Relaxed surfaces of DyZrB4 (P6/mmm)

Miller indices refer to the conventional cell with roughly a = 3.2 Å, c = 7.4 Å. A slab's termination, or an adsorbate's site, needn't be the most stable one. Unless it was free, the lattice is the bulk crystal's, which may come from another functional.

A (0001) slab (16 B, 4 Dy and 4 Zr atoms), relaxed in r2SCAN:
24
Lattice="3.2141 0 0 0 5.567 0 0 0 30.2348" pbc="T T F"
Dy 0 0 7.843
B 1.607 0.957 9.638
B 1.607 4.61 9.638
B 0 1.863 9.658
B 0 3.704 9.658
Zr 0 0 11.383
Zr 1.607 2.783 11.394
B 1.607 0.932 13.15
B 0 1.857 13.149
B 0 3.71 13.149
B 1.607 4.635 13.15
Dy 0 0 15.101
Dy 1.607 2.783 15.133
B 1.607 0.926 17.086
B 0 1.851 17.085
B 0 3.716 17.085
B 1.607 4.641 17.086
Zr 0 0 18.841
Zr 1.607 2.783 18.852
B 1.607 0.92 20.577
B 0 1.827 20.597
B 0 3.74 20.597
B 1.607 4.647 20.577
Dy 1.607 2.783 22.392

A (0001) slab (8 B, 2 Dy and 2 Zr atoms), relaxed in r2SCAN with the first 6 atoms held:
12
Lattice="3.2141 0 0 -1.6071 2.7835 0 0 0 28.2644" pbc="T T F"
Zr 0 0 11.394
B 1.607 0.928 13.147
B 0 1.856 13.147
Dy 0 0 15.117
B 1.607 0.928 17.088
B 0 1.856 17.088
Dy 0 0 7.751
B 1.607 0.928 9.629
B 0 1.856 9.629
Zr 0 0 18.891
B 1.607 0.928 20.494
B 0 1.856 20.494

A (10-12) slab (20 B, 5 Dy and 5 Zr atoms), relaxed in r2SCAN:
30
Lattice="3.2141 0 0 0 9.2981 0 0 0 25.131" pbc="T T F"
B 1.607 3.877 7.92
Dy 0 6.028 7.951
B 0 8.782 8.025
Zr 1.607 1.309 8.125
B 0 3.328 8.39
B 1.607 8.176 8.586
B 0 2.146 9.914
B 1.607 6.97 9.995
Dy 1.607 4.328 10.364
Zr 0 8.929 10.401
B 1.607 1.601 10.634
B 0 6.418 10.729
B 1.607 0.501 12.155
B 0 5.309 12.236
Dy 0 2.632 12.566
Zr 1.607 7.281 12.566
B 0 9.253 12.895
B 1.607 4.763 12.976
B 0 8.144 14.402
B 1.607 3.663 14.497
Zr 0 5.634 14.73
Dy 1.607 0.936 14.767
B 1.607 7.593 15.136
B 0 3.118 15.217
B 1.607 6.386 16.545
B 0 1.936 16.741
Zr 1.607 3.955 17.006
B 0 5.78 17.106
B 1.607 1.387 17.211
Dy 0 8.534 17.181

A (10-13) slab (48 B, 12 Dy and 12 Zr atoms), relaxed in r2SCAN:
72
Lattice="6.4282 0 0 1.6071 11.189 0 0 0 26.4562" pbc="T T F"
Dy 6.43 0.415 7.684
B 3.213 2.768 8.186
B 6.427 2.795 8.203
Zr 1.608 4.517 8.621
Zr 4.819 4.515 8.623
B 1.625 2.092 8.662
B 4.804 2.092 8.663
B 1.608 7.032 8.915
B 4.819 7.026 8.914
B 3.217 6.422 9.272
B 6.425 6.411 9.261
Dy 3.208 9.12 9.413
Dy 6.434 9.12 9.417
B 1.622 0.63 9.743
B 4.808 0.632 9.744
B 1.607 11.122 10.311
B 4.82 11.108 10.342
B 3.213 4.988 10.534
B 6.429 4.998 10.545
Zr 3.213 2.455 10.553
Zr 6.429 2.452 10.551
B 1.607 4.329 11.147
B 4.821 4.333 11.147
Dy 1.607 7.049 11.394
Dy 4.821 7.05 11.402
B 1.609 9.716 11.542
B 4.819 9.731 11.559
B 3.214 9.031 12.168
B 6.428 9.03 12.164
Zr 1.61 0.372 12.316
Zr 4.818 0.372 12.314
B 1.607 2.943 12.419
B 4.822 2.947 12.419
B 3.212 2.255 13.029
B 6.429 2.261 13.038
Dy 3.217 4.962 13.233
Dy 6.426 4.952 13.224
B 3.213 7.653 13.418
B 6.43 7.659 13.427
B 1.607 6.971 14.037
B 4.82 6.967 14.037
Zr 1.604 9.542 14.14
Zr 4.824 9.542 14.142
B 3.214 0.884 14.292
B 6.428 0.883 14.288
B 1.605 0.198 14.915
B 4.823 0.183 14.897
Dy 1.607 2.865 15.062
Dy 4.821 2.864 15.054
B 1.607 5.585 15.309
B 4.821 5.581 15.309
B 3.213 4.916 15.911
B 6.43 4.926 15.922
Zr 3.213 7.462 15.905
Zr 6.429 7.459 15.903
B 3.214 9.981 16.146
B 6.429 9.995 16.114
B 1.593 9.284 16.713
B 4.835 9.282 16.712
Dy 3.208 0.794 17.039
Dy 6.435 0.794 17.043
B 3.218 3.503 17.196
B 6.426 3.492 17.184
B 1.607 2.882 17.541
B 4.823 2.888 17.542
Zr 1.606 5.397 17.835
Zr 4.824 5.399 17.833
B 1.589 7.822 17.794
B 4.838 7.822 17.794
B 3.215 7.119 18.253
B 6.429 7.146 18.27
Dy 3.212 9.499 18.772

A (11-24) slab (36 B, 9 Dy and 9 Zr atoms), relaxed in r2SCAN:
54
Lattice="5.567 0 0 0 9.838 0 0 0 25.2143" pbc="T T F"
Dy 0 5.836 7.673
Zr 0 0.732 7.81
B 0.801 3.038 7.914
B 4.766 3.038 7.914
B 0.842 8.26 8.049
B 4.725 8.26 8.049
B 1.876 2.024 8.856
B 3.691 2.024 8.856
Dy 2.783 4.59 8.867
Zr 2.783 9.477 8.944
B 1.844 7.154 9.017
B 3.723 7.154 9.017
B 0.915 0.997 10.124
B 4.652 0.997 10.124
Dy 0 3.579 10.229
B 0.927 6.076 10.211
B 4.64 6.076 10.211
Zr 0 8.454 10.288
B 1.87 9.782 11.318
B 3.697 9.782 11.318
Dy 2.783 2.495 11.361
B 1.865 5.018 11.419
B 3.702 5.018 11.419
Zr 2.783 7.385 11.395
Dy 0 1.438 12.607
Zr 0 6.357 12.607
B 0.941 8.735 12.564
B 4.626 8.735 12.564
B 0.941 3.978 12.651
B 4.626 3.978 12.651
Zr 2.783 5.328 13.82
B 1.865 7.695 13.796
B 3.702 7.695 13.796
Dy 2.783 0.38 13.853
B 1.87 2.931 13.896
B 3.697 2.931 13.896
Zr 0 4.259 14.926
B 0.927 6.637 15.004
B 4.64 6.637 15.004
Dy 0 9.134 14.985
B 0.915 1.878 15.09
B 4.652 1.878 15.09
B 1.844 5.559 16.197
B 3.723 5.559 16.197
Zr 2.783 3.236 16.271
Dy 2.783 8.123 16.348
B 1.876 0.851 16.359
B 3.691 0.851 16.359
B 0.842 4.453 17.166
B 4.725 4.453 17.166
B 0.801 9.675 17.3
B 4.766 9.675 17.3
Zr 0 2.143 17.404
Dy 0 6.877 17.541
